Trigonal ScCu2Ga4 from first principles

This crystal was modelled from ScIr2Ga4 (R-3m; itself a constructed crystal) by replacing Ir by Cu.

Method
r2SCAN: meta-GGA DFT, gave the structure
HSE06: hybrid DFT, relaxed for itself
PBEsol: plane-wave DFT, relaxed for itself
SevenNet-0: machine-learned potential, relaxed for itself

Computing times, on virtual CPUs of a shared AMD EPYC server
Method | k-points | One run
r2SCAN | 11×11×11 | 81 s on 1 CPU
PBEsol | 11×11×11 | 44 s on 1 CPU
r2SCAN+SOC | 11×11×11 | 1.7 min on 2 CPUs
HSE06 | 9×9×9 | 55 s on 12 CPUs
HSE12s | 9×9×9 | 68 s on 12 CPUs
SevenNet-0 | n/a | under 1 s on 1 CPU
One run is the wall time to compute the 7-atom cell from scratch, at fixed geometry with those k-points, plus any analysis of its bands, orbitals and charges, which differs between methods.

HSE06 tends to make a metal's bands too wide and its moments too large, so a GGA is often nearer to measurement. The density of states is a broadened average over interpolated bands, and can be 20% or more from the value at the Fermi level itself.

Properties
Property | r2SCAN | HSE06 | PBEsol | SevenNet-0
Formation energy (eV/atom) | −0.322 | −0.322 | −0.334 | −0.317
Volume per atom (Å³) | 15.74 | 16.08 | 15.48 | 16.26
Bulk modulus (GPa) | n/a | n/a | 100 | 80
Density of states at E_F (states/eV per atom) | 0.26 | 0.22 | 0.28 | n/a
Shear modulus (GPa) | n/a | n/a | 43 | 10
Debye temperature from elasticity (K) | n/a | n/a | 334 | 165
Highest phonon at Γ (cm⁻¹) | n/a | n/a | 267 | 212

It has no band gap in r2SCAN, and the states at the Fermi level are mainly Ga p and Sc d. It has none in HSE06 or HSE12s either.

Stability
At 0 K, PBEsol finds an imaginary vibration in a supercell of 448 atoms, which may only come from too few k-points.

Structure
The crystal is trigonal (R-3m). Its primitive cell in extended XYZ format, in Å:
7
Lattice="-4.1599 0 0 2.0799 -3.6026 0 2.0799 1.2009 7.3533" pbc="T T T"
Sc 0 0 0
Ga 0 0 2.926
Ga 0 -2.402 4.428
Ga -2.08 -1.201 1.374
Ga 2.08 -1.201 5.979
Cu 0 0 5.425
Cu 0 -2.402 1.928